Relaxed surfaces of CsISe5Te7Zr12Si12 (Amm2)

Miller indices refer to the conventional cell with roughly a = 5.2 Å, b = 5.2 Å, c = 63.9 Å. A slab's termination, or an adsorbate's site, needn't be the most stable one. Unless it was free, the lattice is the bulk crystal's, which may come from another functional.

A (104) slab (3 Cs, 3 I, 15 Se, 36 Si, 21 Te and 36 Zr atoms), relaxed in r2SCAN+rVV10 with the first 46 atoms held:
114
Lattice="5.1596 0 0 2.5798 33.5099 0 0 0 31.0477" pbc="T T F"
Se 2.58 32.854 12.585
Se 2.58 8.171 12.731
Zr 2.58 0.381 12.921
Zr 5.16 9.113 13.036
Te 5.16 25.638 12.961
Si 3.869 21.881 13.101
Si 6.45 21.881 13.101
Te 5.16 18.146 13.248
Zr 2.58 19.448 13.669
Cs 2.58 28.754 13.97
Zr 5.16 4.465 14.243
Zr 2.58 13.19 14.356
Se 2.58 5.41 14.549
Si 1.29 2.015 14.806
Si 3.87 2.015 14.806
Te 5.16 14.503 14.781
Si 1.29 10.771 14.929
Si 3.869 10.771 14.929
Te 5.16 31.758 14.943
Zr 5.16 23.511 14.985
Se 5.16 7.376 15.186
Te 2.58 24.842 15.417
Zr 2.58 33.105 15.379
Zr 2.58 8.318 15.491
Si 3.869 21.086 15.556
Si 6.45 21.086 15.556
Te 2.58 17.351 15.704
Zr 5.16 18.653 16.125
I 5.16 28.003 16.44
Zr 2.58 3.667 16.698
Zr 5.16 12.394 16.811
Se 5.16 4.614 17.005
Te 2.58 13.708 17.237
Si 1.29 1.219 17.262
Si 3.87 1.219 17.262
Si 1.29 9.976 17.384
Si 3.869 9.976 17.384
Zr 2.58 22.718 17.441
Se 2.58 31.264 17.496
Se 2.58 6.581 17.642
Zr 5.16 32.301 17.832
Zr 5.16 7.523 17.947
Te 5.16 24.048 17.872
Si 3.869 20.29 18.012
Si 6.45 20.29 18.012
Te 5.16 16.555 18.159
Te 5.16 20.088 8.098
Si 3.913 23.435 8.369
Si 6.406 23.435 8.369
Zr 2.58 21.164 8.803
Te 5.16 15.516 9.08
Te 2.58 25.807 9.163
Se 2.58 6.91 9.394
Cs 2.58 30.701 9.363
Zr 5.16 6.077 9.644
Zr 2.58 14.522 9.617
Te 2.58 0.019 9.905
Si 1.278 3.644 10.01
Si 3.881 3.644 10.01
Si 1.274 12.189 10.088
Si 3.886 12.189 10.088
Se 5.16 8.939 10.16
Zr 5.16 25.072 10.152
I 5.16 28.328 10.432
Zr 5.16 1.258 10.595
Zr 2.58 9.777 10.63
Te 2.58 18.929 10.702
Si 3.87 22.68 10.722
Si 6.449 22.68 10.722
Zr 5.16 20.247 11.153
Zr 2.58 5.32 11.851
Zr 5.16 13.935 11.862
Se 5.16 6.283 12.208
Te 2.58 15.342 12.271
Si 1.286 2.84 12.374
Si 3.873 2.84 12.374
Si 1.307 11.538 12.47
Si 3.853 11.538 12.47
Zr 2.58 24.291 12.543
Zr 2.58 17.857 18.573
Cs 2.58 27.067 19.125
Zr 5.16 2.918 19.157
Zr 2.58 11.589 19.34
Se 2.58 3.852 19.452
Si 1.311 0.481 19.701
Si 3.848 0.481 19.701
Si 1.277 9.142 19.847
Si 3.883 9.142 19.847
Te 5.16 12.892 19.762
Zr 5.16 21.941 19.921
Te 5.16 30.117 19.863
Se 5.16 5.704 19.988
Zr 2.58 6.659 20.348
Zr 2.58 31.608 20.26
Si 3.877 19.506 20.391
Si 6.442 19.506 20.391
Te 2.58 23.227 20.422
Zr 5.16 17.185 20.872
Te 2.58 16.096 21.26
Zr 2.58 2.221 21.545
I 5.16 25.665 21.462
Zr 5.16 10.712 21.718
Se 5.16 3.037 22.025
Si 3.857 33.312 22.077
Si 6.462 33.312 22.077
Si 1.279 8.303 22.197
Si 3.88 8.303 22.197
Zr 2.58 21.081 22.153
Te 2.58 11.828 22.364
Zr 5.16 30.974 22.519
Zr 5.16 5.882 22.557
Se 2.58 5.047 22.793
Se 2.58 30.241 22.827
Te 5.16 21.593 23.14

A (106) slab (3 Cs, 3 I, 15 Se, 36 Si, 21 Te and 36 Zr atoms), relaxed in r2SCAN+rVV10 with the first 66 atoms held:
114
Lattice="5.1596 0 0 2.5798 35.4422 0 0 0 33.4552" pbc="T T F"
Se 2.58 35.198 12.833
Zr 2.58 5.722 12.862
Si 1.29 3.22 13.082
Si 3.87 3.22 13.082
Zr 2.58 0.737 13.31
Se 5.16 6.618 13.297
Cs 2.58 30.945 13.637
Te 2.58 19.413 13.773
Zr 5.16 25.613 13.916
Si 3.869 23.131 14.145
Si 6.45 23.131 14.145
Se 2.58 8.477 14.2
Zr 5.16 14.35 14.184
Si 1.29 11.875 14.416
Si 3.869 11.875 14.416
Zr 5.16 20.643 14.371
Te 2.58 26.871 14.527
Zr 5.16 9.368 14.633
Te 2.58 15.592 14.787
Te 5.16 33.785 15.016
Zr 5.16 4.598 15.185
Si 1.29 2.093 15.403
Si 3.87 2.093 15.403
Se 2.58 5.491 15.619
Zr 2.58 35.059 15.635
I 5.16 29.859 15.979
Te 5.16 18.284 16.095
Zr 2.58 24.487 16.238
Se 5.16 7.35 16.522
Zr 2.58 13.222 16.505
Si 3.869 22.004 16.467
Si 6.45 22.004 16.467
Si 1.29 10.748 16.738
Si 3.869 10.748 16.738
Zr 2.58 19.515 16.693
Te 5.16 25.744 16.849
Zr 2.58 8.24 16.955
Te 5.16 14.464 17.109
Zr 2.58 3.467 17.505
Se 2.58 32.943 17.476
Si 1.29 0.965 17.725
Si 3.87 0.965 17.725
Se 5.16 4.363 17.941
Zr 5.16 33.923 17.953
Cs 2.58 28.69 18.28
Te 2.58 17.157 18.417
Zr 5.16 23.357 18.559
Se 2.58 6.222 18.844
Zr 5.16 12.095 18.827
Si 3.869 20.876 18.788
Si 6.45 20.876 18.788
Zr 5.16 18.388 19.015
Si 1.29 9.62 19.059
Si 3.869 9.62 19.059
Te 2.58 24.616 19.17
Zr 5.16 7.113 19.276
Te 2.58 13.337 19.43
Te 5.16 31.53 19.66
Zr 5.16 2.342 19.828
Si 3.87 35.279 20.046
Si 6.449 35.279 20.046
Se 2.58 3.235 20.262
Zr 2.58 32.803 20.278
I 5.16 27.604 20.622
Te 5.16 16.028 20.738
Zr 2.58 22.231 20.882
Se 5.16 2.582 8.171
Zr 2.58 2.955 8.91
Te 2.58 0.535 10.323
Se 2.58 7.714 10.698
Si 1.305 4.374 10.796
Si 3.855 4.374 10.796
Zr 5.16 6.838 10.769
Zr 5.16 1.88 11.035
Te 5.16 20.736 11.333
Te 5.16 27.689 11.464
Se 5.16 9.609 11.742
Te 5.16 16.31 11.68
Zr 2.58 26.535 11.773
Si 3.883 24.179 11.905
Si 6.436 24.179 11.905
Zr 2.58 15.233 12.029
Zr 2.58 21.762 12.095
Si 1.273 12.86 12.152
Si 3.886 12.86 12.152
Zr 2.58 10.386 12.356
Se 5.16 5.005 21.034
Si 3.884 19.792 21.078
Si 6.435 19.792 21.078
Zr 2.58 10.939 21.223
Si 1.279 8.443 21.382
Si 3.881 8.443 21.382
Zr 2.58 17.324 21.36
Zr 2.58 5.907 21.531
Te 5.16 23.493 21.559
Te 5.16 12.171 21.824
Zr 2.58 1.305 22.114
Si 3.869 34.262 22.237
Si 6.451 34.262 22.237
Se 5.16 2.079 22.702
Cs 2.58 26.108 23
Zr 5.16 21.149 23.204
Si 3.887 18.693 23.299
Si 6.433 18.693 23.299
Zr 5.16 9.729 23.455
Zr 5.16 16.323 23.502
Zr 5.16 4.818 23.606
Si 1.277 7.276 23.588
Si 3.882 7.276 23.588
Se 2.58 3.96 23.723
Te 2.58 15.298 23.924
Te 2.58 10.751 24.245
Te 2.58 20.796 24.535
I 5.16 23.428 25.247

A (106) slab (5 Cs, 5 I, 25 Se, 60 Si, 35 Te and 60 Zr atoms), relaxed in r2SCAN+rVV10 with the first 66 atoms held:
190
Lattice="5.1596 0 0 2.5798 35.4422 0 0 0 42.7417" pbc="T T F"
Zr 2.58 3.467 17.505
Se 2.58 32.943 17.476
Si 1.29 0.965 17.725
Si 3.87 0.965 17.725
Se 5.16 4.363 17.941
Zr 5.16 33.923 17.953
Cs 2.58 28.69 18.28
Te 2.58 17.157 18.417
Zr 5.16 23.357 18.559
Se 2.58 6.222 18.844
Zr 5.16 12.095 18.827
Si 3.869 20.876 18.788
Si 6.45 20.876 18.788
Zr 5.16 18.388 19.015
Si 1.29 9.62 19.059
Si 3.869 9.62 19.059
Te 2.58 24.616 19.17
Zr 5.16 7.113 19.276
Te 2.58 13.337 19.43
Te 5.16 31.53 19.66
Zr 5.16 2.342 19.828
Si 3.87 35.279 20.046
Si 6.449 35.279 20.046
Se 2.58 3.235 20.262
Zr 2.58 32.803 20.278
I 5.16 27.604 20.622
Te 5.16 16.028 20.738
Zr 2.58 22.231 20.882
Zr 2.58 10.967 21.149
Si 3.869 19.748 21.11
Si 6.45 19.748 21.11
Se 5.16 5.094 21.165
Zr 2.58 17.26 21.336
Si 1.29 8.492 21.381
Si 3.869 8.492 21.381
Te 5.16 23.489 21.492
Zr 2.58 5.985 21.598
Te 5.16 12.209 21.752
Zr 2.58 1.211 22.148
Se 2.58 30.687 22.12
Si 3.87 34.151 22.368
Si 6.449 34.151 22.368
Se 5.16 2.107 22.584
Zr 5.16 31.668 22.596
Cs 2.58 26.434 22.923
Te 2.58 14.901 23.06
Zr 5.16 21.102 23.202
Si 3.869 18.62 23.432
Si 6.45 18.62 23.432
Se 2.58 3.966 23.487
Zr 5.16 9.839 23.47
Si 1.29 7.364 23.703
Si 3.869 7.364 23.703
Zr 5.16 16.132 23.658
Te 2.58 22.36 23.814
Zr 5.16 4.857 23.92
Te 2.58 11.081 24.074
Te 5.16 29.274 24.303
Zr 5.16 0.086 24.472
Si 3.87 33.024 24.689
Si 6.449 33.024 24.689
Se 2.58 0.98 24.906
Zr 2.58 30.548 24.922
I 5.16 25.348 25.265
Te 5.16 13.773 25.381
Zr 2.58 19.976 25.525
Se 5.16 2.658 8.235
Zr 2.58 3.012 8.98
Te 2.58 0.566 10.349
Se 2.58 7.699 10.755
Si 1.313 4.396 10.894
Si 3.847 4.396 10.894
Zr 5.16 6.835 10.868
Zr 5.16 1.901 11.079
Te 5.16 20.79 11.277
Te 5.16 27.696 11.416
Te 5.16 16.185 11.54
Se 5.16 9.551 11.751
Zr 2.58 26.573 11.806
Si 3.89 24.211 11.933
Si 6.43 24.211 11.933
Zr 2.58 15.131 11.95
Si 1.269 12.757 12.115
Si 3.891 12.757 12.115
Zr 2.58 21.8 12.073
Zr 2.58 10.302 12.346
Se 2.58 35.182 12.841
Zr 2.58 5.75 12.975
Si 1.288 3.227 13.142
Si 3.872 3.227 13.142
Zr 2.58 0.748 13.336
Se 5.16 6.623 13.435
Cs 2.58 31.029 13.484
Te 2.58 19.416 13.708
Zr 5.16 25.644 13.909
Zr 5.16 14.258 14.095
Se 2.58 8.418 14.217
Si 3.847 23.152 14.157
Si 6.472 23.152 14.157
Zr 5.16 20.658 14.294
Si 1.306 11.801 14.39
Si 3.854 11.801 14.39
Te 2.58 27.02 14.537
Zr 5.16 9.31 14.625
Te 2.58 15.61 14.687
Te 5.16 33.764 14.987
Zr 5.16 4.581 15.249
Si 1.296 2.086 15.419
Si 3.864 2.086 15.419
Se 2.58 5.49 15.677
Zr 2.58 35.057 15.651
I 5.16 29.855 15.773
Te 5.16 18.309 16.053
Zr 2.58 24.507 16.25
Zr 2.58 13.198 16.483
Si 3.875 22.007 16.463
Si 6.444 22.007 16.463
Se 5.16 7.344 16.552
Si 1.29 10.727 16.734
Si 3.869 10.727 16.734
Zr 2.58 19.53 16.674
Te 5.16 25.776 16.842
Zr 2.58 8.23 16.974
Te 5.16 14.453 17.034
Si 1.29 17.491 25.741
Si 3.87 17.491 25.741
Se 5.16 2.858 25.773
Zr 2.58 8.709 25.815
Si 1.287 6.244 26.042
Si 3.873 6.244 26.042
Zr 2.58 14.986 25.985
Zr 2.58 3.747 26.234
Te 5.16 21.231 26.159
Te 5.16 9.934 26.417
Se 2.58 28.448 26.746
Zr 5.16 34.422 26.757
Si 3.873 31.929 26.972
Si 6.446 31.929 26.972
Zr 5.16 29.404 27.246
Se 2.58 35.317 27.179
Te 2.58 12.6 27.739
Cs 2.58 24.16 27.775
Zr 5.16 18.816 27.852
Se 2.58 1.709 28.066
Si 1.3 16.348 28.053
Si 3.859 16.348 28.053
Zr 5.16 7.566 28.165
Zr 5.16 13.843 28.312
Si 1.302 5.11 28.359
Si 3.858 5.11 28.359
Zr 5.16 2.612 28.493
Te 2.58 20.097 28.484
Te 2.58 8.78 28.791
Zr 2.58 33.349 29.089
Te 5.16 27.134 29.203
Si 3.872 30.87 29.28
Si 6.447 30.87 29.28
Zr 2.58 28.447 29.489
Se 5.16 34.215 29.51
Te 5.16 11.396 30.099
Zr 2.58 17.676 30.107
Se 5.16 0.523 30.286
Si 1.269 15.243 30.36
Si 3.89 15.243 30.36
Zr 2.58 6.399 30.543
I 5.16 23.032 30.458
Si 1.273 3.911 30.656
Si 3.886 3.911 30.656
Zr 2.58 12.759 30.662
Zr 2.58 1.402 30.763
Te 5.16 18.918 30.844
Te 5.16 7.627 31.152
Zr 5.16 32.317 31.383
Si 3.859 29.866 31.472
Si 6.46 29.866 31.472
Se 2.58 33.065 31.955
Zr 5.16 16.59 32.496
Si 1.276 14.148 32.575
Si 3.884 14.148 32.575
Cs 2.58 21.39 32.617
Zr 5.16 5.183 32.747
Si 1.295 2.739 32.843
Si 3.864 2.739 32.843
Zr 5.16 11.787 32.842
Zr 5.16 0.313 32.868
Se 5.16 34.899 32.988
Te 2.58 10.786 33.307
Te 2.58 6.19 33.565
Te 2.58 16.208 33.852
I 5.16 18.825 34.581

A (014) slab (5 Cs, 5 I, 25 Se, 60 Si, 35 Te and 60 Zr atoms), relaxed in r2SCAN+rVV10 with the first 66 atoms held:
190
Lattice="5.1621 0 0 0 67.0168 0 0 0 28.6378" pbc="T T F"
Zr 0 33.115 12.038
Zr 2.581 66.632 12.036
Si 1.291 11.625 12.215
Si 3.872 11.625 12.215
Zr 2.581 24.392 12.15
Si 1.291 45.133 12.216
Si 3.872 45.133 12.216
Zr 0 57.9 12.15
Te 2.581 15.36 12.362
Te 0 48.867 12.363
Zr 0 14.057 12.784
Zr 2.581 47.566 12.784
Cs 0 4.752 13.084
I 2.581 38.216 13.099
Zr 2.581 29.039 13.358
Zr 0 62.551 13.357
Zr 0 20.315 13.47
Zr 2.581 53.824 13.47
Se 0 28.095 13.663
Se 2.581 61.603 13.664
Te 2.581 19.001 13.895
Si 1.291 31.49 13.92
Si 3.871 31.49 13.92
Te 0 52.51 13.895
Si 1.291 64.998 13.92
Si 3.871 64.998 13.92
Si 1.291 22.733 14.043
Si 3.871 22.733 14.043
Si 1.291 56.242 14.043
Si 3.871 56.242 14.043
Zr 2.581 9.994 14.099
Te 0 35.256 14.057
Zr 0 43.5 14.1
Se 2.581 1.447 14.154
Se 2.581 26.128 14.3
Se 0 59.637 14.3
Zr 0 0.401 14.493
Te 0 8.662 14.53
Zr 2.581 33.918 14.49
Te 2.581 42.171 14.53
Zr 0 25.186 14.605
Zr 2.581 58.695 14.605
Si 1.291 12.419 14.67
Si 3.872 12.419 14.67
Si 1.291 45.927 14.67
Si 3.872 45.927 14.67
Te 0 16.153 14.817
Te 2.581 49.663 14.817
Zr 2.581 14.852 15.238
Zr 0 48.36 15.238
Cs 0 39.055 15.539
I 2.581 5.502 15.553
Zr 0 29.837 15.811
Zr 2.581 63.342 15.812
Zr 2.581 21.11 15.924
Zr 0 54.618 15.924
Se 2.581 28.889 16.118
Se 0 62.398 16.118
Te 0 19.796 16.35
Te 2.581 53.304 16.35
Si 1.291 23.528 16.498
Si 3.871 23.528 16.498
Si 1.291 57.036 16.497
Si 3.871 57.036 16.497
Zr 0 10.787 16.554
Zr 2.581 44.297 16.554
I 2.581 35.276 8.084
Te 2.581 18.023 8.189
Te 0 51.526 8.191
Se 0 26.623 8.515
Se 2.581 60.098 8.515
Zr 0 19.01 8.733
Zr 2.581 27.473 8.748
Zr 2.581 52.514 8.735
Te 0 7.661 8.806
Zr 0 60.95 8.753
Te 2.581 41.086 8.853
Si 1.292 29.9 9.128
Si 3.87 29.9 9.128
Te 0 33.253 9.136
Si 1.309 63.357 9.135
Si 3.853 63.357 9.135
Si 1.32 21.336 9.217
Si 3.842 21.336 9.217
Si 1.261 54.84 9.218
Si 3.901 54.84 9.218
Se 2.581 24.591 9.272
Se 0 58.087 9.275
Se 2.581 66.652 9.267
Zr 2.581 8.579 9.405
Zr 0 42.093 9.418
Zr 0 65.79 9.649
Te 0 14.404 9.736
Zr 2.581 32.356 9.682
Te 2.581 47.91 9.736
Zr 0 23.751 9.753
Zr 2.581 57.254 9.753
Si 1.269 10.911 9.873
Si 3.893 10.911 9.873
Si 1.312 44.416 9.872
Si 3.85 44.416 9.872
Zr 2.581 13.286 10.37
Cs 0 37.206 10.386
Zr 0 46.791 10.372
I 2.581 3.492 10.724
Zr 2.581 19.576 10.981
Zr 0 28.223 10.955
Zr 0 53.082 10.983
Zr 2.581 61.696 10.968
Se 2.581 27.228 11.311
Se 0 60.718 11.319
Te 0 18.15 11.375
Te 2.581 51.655 11.377
Si 1.299 30.67 11.486
Si 3.863 30.67 11.486
Si 1.276 64.167 11.48
Si 3.886 64.167 11.48
Te 0 0.896 11.612
Zr 0 9.204 11.621
Si 1.269 21.975 11.59
Si 3.893 21.975 11.59
Zr 2.581 42.703 11.624
Si 1.311 55.48 11.59
Si 3.851 55.48 11.59
Se 2.581 34.145 11.738
Se 0 25.357 11.849
Se 2.581 58.856 11.852
Te 2.581 7.723 12.053
Te 0 41.237 12.056
Si 1.316 32.255 16.367
Si 3.846 32.255 16.367
Si 1.265 65.748 16.363
Si 3.897 65.748 16.363
Te 0 2.59 16.526
Se 2.581 35.815 16.51
Se 0 27.008 16.645
Se 2.581 60.514 16.647
Zr 2.581 1.123 16.905
Zr 0 34.639 16.922
Te 2.581 9.467 16.996
Zr 2.581 26.026 16.997
Te 0 42.961 16.999
Zr 0 59.534 16.997
Si 1.317 13.209 17.1
Si 3.845 13.209 17.1
Si 1.268 46.722 17.102
Si 3.894 46.722 17.102
Te 2.581 17.068 17.29
Te 0 50.582 17.285
Zr 0 15.643 17.716
Zr 2.581 49.162 17.708
Cs 0 6.495 17.97
Zr 2.581 30.501 18.213
Zr 0 63.998 18.208
Zr 0 21.941 18.343
Zr 2.581 55.448 18.343
I 2.581 39.032 18.477
Se 0 29.662 18.695
Si 1.266 32.934 18.727
Si 3.896 32.934 18.727
Se 2.581 63.167 18.694
Si 1.321 66.42 18.725
Si 3.841 66.42 18.725
Si 1.297 24.371 18.833
Si 3.865 24.371 18.833
Si 1.285 57.877 18.833
Si 3.877 57.877 18.833
Zr 2.581 11.577 18.969
Te 2.581 20.818 18.988
Zr 2.581 35.333 19.036
Zr 0 45.109 18.955
Te 0 54.325 18.988
Zr 0 1.716 19.161
Zr 0 26.787 19.21
Zr 2.581 60.291 19.211
Si 1.279 13.933 19.449
Si 3.883 13.933 19.449
Se 2.581 27.637 19.445
Si 1.307 47.454 19.446
Si 3.855 47.454 19.446
Se 0 61.139 19.447
Se 2.581 2.517 19.482
Te 0 10.372 19.58
Te 2.581 43.901 19.636
Te 0 36.121 19.806
Zr 2.581 16.266 19.938
Zr 0 49.785 19.934
Cs 0 40.846 20.269
Te 0 17.233 20.501
Te 2.581 50.76 20.489
